Relaxed surfaces of Hf5N4O (I4/m)

Miller indices refer to the conventional cell with roughly a = 7.2 Å, c = 4.5 Å. A slab's termination, or an adsorbate's site, needn't be the most stable one. Unless it was free, the lattice is the bulk crystal's, which may come from another functional.

A (001) slab (25 Hf, 20 N and 5 O atoms), relaxed in r2SCAN:
50
Lattice="7.1676 0 0 0 7.1676 0 0 0 24.0485" pbc="T T F"
N 2.839 1.421 7.376
N 5.747 2.839 7.376
N 1.421 4.329 7.376
N 4.329 5.747 7.376
O 0 0 7.506
Hf 4.922 0.789 7.619
Hf 0.789 2.245 7.619
Hf 6.378 4.922 7.619
Hf 2.245 6.378 7.619
Hf 3.584 3.584 7.663
Hf 0 0 9.712
Hf 2.838 1.349 9.749
Hf 5.819 2.838 9.749
Hf 1.349 4.33 9.749
Hf 4.33 5.819 9.749
N 5.039 0.746 9.786
N 0.746 2.129 9.786
O 3.584 3.584 9.847
N 6.421 5.039 9.786
N 2.129 6.421 9.786
O 0 0 12.024
Hf 4.93 0.753 12.024
N 2.84 1.451 12.024
Hf 0.753 2.237 12.024
N 5.717 2.84 12.024
Hf 3.584 3.584 12.024
N 1.451 4.328 12.024
Hf 6.414 4.93 12.024
N 4.328 5.717 12.024
Hf 2.237 6.414 12.024
O 3.584 3.584 14.202
Hf 0 0 14.336
N 5.039 0.746 14.263
Hf 2.838 1.349 14.3
N 0.746 2.129 14.263
Hf 5.819 2.838 14.3
Hf 1.349 4.33 14.3
N 6.421 5.039 14.263
Hf 4.33 5.819 14.3
N 2.129 6.421 14.263
Hf 4.922 0.789 16.43
Hf 0.789 2.245 16.43
Hf 3.584 3.584 16.386
Hf 6.378 4.922 16.43
Hf 2.245 6.378 16.43
O 0 0 16.542
N 2.839 1.421 16.672
N 5.747 2.839 16.672
N 1.421 4.329 16.672
N 4.329 5.747 16.672

A (310) slab (25 Hf, 20 N and 5 O atoms), relaxed in r2SCAN:
50
Lattice="4.5243 0 0 2.2621 11.3329 0 0 0 24.265" pbc="T T F"
N 2.262 0.005 7.477
N 4.524 2.256 7.456
O 2.261 4.555 7.5
N 4.523 6.772 7.491
N 2.262 9.075 7.471
Hf 2.262 2.166 7.737
Hf 4.524 4.504 7.746
Hf 2.262 6.915 7.729
Hf 4.524 9.105 7.745
Hf 2.262 11.313 7.737
Hf 4.524 2.367 9.835
Hf 4.524 6.828 9.782
Hf 4.525 11.285 9.839
N 2.261 2.211 9.863
Hf 2.262 4.523 9.881
N 4.524 4.604 9.877
N 2.262 6.77 9.892
Hf 2.262 9.003 9.864
N 4.524 9.058 9.949
O 4.524 0.024 9.952
Hf 2.263 2.281 12.001
N 2.262 0.045 12.126
N 4.525 2.222 12.139
Hf 4.524 4.435 12.089
N 2.262 4.54 12.142
Hf 2.262 6.8 12.132
O 4.524 6.8 12.132
N 2.262 9.06 12.123
Hf 4.525 9.164 12.176
Hf 2.262 11.318 12.264
O 2.262 2.242 14.313
N 4.525 4.542 14.316
N 4.525 0.055 14.402
Hf 4.524 2.315 14.426
Hf 2.263 4.596 14.401
N 2.262 6.83 14.373
N 4.524 8.996 14.388
Hf 2.262 9.077 14.384
Hf 4.525 11.233 14.43
Hf 4.525 6.771 14.483
Hf 4.525 0.101 16.528
Hf 2.262 2.287 16.528
Hf 4.525 4.495 16.52
Hf 2.263 6.685 16.536
Hf 4.525 9.096 16.519
N 2.262 0.011 16.809
N 4.524 2.262 16.788
N 2.262 4.525 16.794
N 4.525 6.828 16.774
O 2.263 9.044 16.765

A (110) slab (30 Hf, 24 N and 6 O atoms), relaxed in r2SCAN:
60
Lattice="4.5243 0 0 0 10.1365 0 0 0 30.2047" pbc="T T F"
O 0 0.195 7.583
Hf 2.262 0.113 7.725
N 2.262 2.127 8.425
Hf 2.262 7.134 8.457
N 0 7.193 8.562
Hf 0 2.069 8.707
Hf 0 9.134 9.497
N 2.262 9.06 9.512
N 0 4.026 9.603
Hf 2.262 4.013 9.586
Hf 0 6.054 10.303
Hf 2.262 1.029 10.511
N 2.262 6.103 10.487
N 0 1.03 10.574
Hf 2.262 8.034 11.455
N 0 8.053 11.534
Hf 0 2.962 11.618
N 2.262 3.074 11.559
O 0 5.112 12.509
Hf 0 0.025 12.557
Hf 2.262 5.097 12.586
O 2.262 10.108 12.615
N 2.262 7.152 13.507
N 0 2.025 13.618
Hf 2.262 2.117 13.607
Hf 0 7.166 13.631
N 2.262 4.079 14.624
N 0 9.154 14.576
Hf 0 4.036 14.662
Hf 2.262 9.062 14.699
Hf 0 1.032 15.543
Hf 2.262 6.142 15.506
N 2.262 0.989 15.58
N 0 6.051 15.629
N 0 3.043 16.587
Hf 2.262 2.951 16.598
Hf 0 8.039 16.574
N 2.262 8.053 16.697
Hf 0 5.043 17.648
O 2.262 5.097 17.59
Hf 2.262 10.108 17.619
O 0 10.093 17.696
N 2.262 1.994 18.645
Hf 0 2.106 18.587
N 0 7.151 18.671
Hf 2.262 7.171 18.75
N 0 4.038 19.631
Hf 2.262 4.04 19.694
N 2.262 9.102 19.717
Hf 0 9.151 19.902
N 0 1.042 20.602
Hf 2.262 1.055 20.619
Hf 0 6.071 20.708
N 2.262 6.144 20.693
Hf 0 3 21.498
N 0 8.011 21.643
Hf 2.262 8.07 21.748
N 2.262 2.942 21.779
Hf 2.262 4.956 22.48
O 0 4.873 22.622

A (100) slab (30 Hf, 24 N and 6 O atoms), relaxed in r2SCAN:
60
Lattice="4.5243 0 0 0 14.3352 0 0 0 25.7514" pbc="T T F"
O 0 14.058 7.572
Hf 2.262 14.198 7.659
N 2.262 12.067 8.141
N 2.262 4.803 8.24
Hf 0 4.863 8.33
Hf 0 12.059 8.443
Hf 2.262 2.715 8.664
N 0 9.942 8.831
N 0 2.871 8.909
Hf 2.262 10.049 9.073
N 2.262 0.722 9.633
Hf 0 0.772 9.61
N 2.262 7.943 9.674
Hf 0 7.969 9.673
Hf 2.262 5.863 10.134
N 0 5.683 10.295
Hf 2.262 12.96 10.344
N 0 12.883 10.387
Hf 0 3.536 11.081
Hf 0 10.695 11.117
O 2.262 3.617 11.168
O 2.262 10.743 11.173
Hf 2.262 1.341 11.768
N 0 8.532 11.755
N 0 1.425 11.851
Hf 2.262 8.526 11.907
Hf 0 6.368 12.333
N 2.262 6.374 12.44
Hf 0 13.583 12.414
N 2.262 13.609 12.548
N 0 4.309 13.203
Hf 2.262 4.336 13.337
N 0 11.544 13.311
Hf 2.262 11.551 13.419
Hf 0 9.393 13.845
N 2.262 2.159 13.901
Hf 0 2.243 13.983
N 2.262 9.387 13.996
O 0 7.176 14.579
Hf 2.262 7.224 14.634
O 0 14.302 14.583
Hf 2.262 0.048 14.67
Hf 0 4.959 15.407
N 2.262 5.036 15.364
N 2.262 12.236 15.456
Hf 0 12.055 15.618
Hf 2.262 2.812 16.141
N 0 2.862 16.118
Hf 2.262 9.95 16.078
N 0 9.976 16.077
Hf 0 7.87 16.678
N 2.262 0.712 16.842
N 2.262 7.977 16.92
Hf 0 0.868 17.087
Hf 2.262 5.86 17.308
Hf 2.262 13.056 17.421
N 0 13.116 17.511
N 0 5.852 17.61
Hf 0 3.721 18.092
O 2.262 3.861 18.18
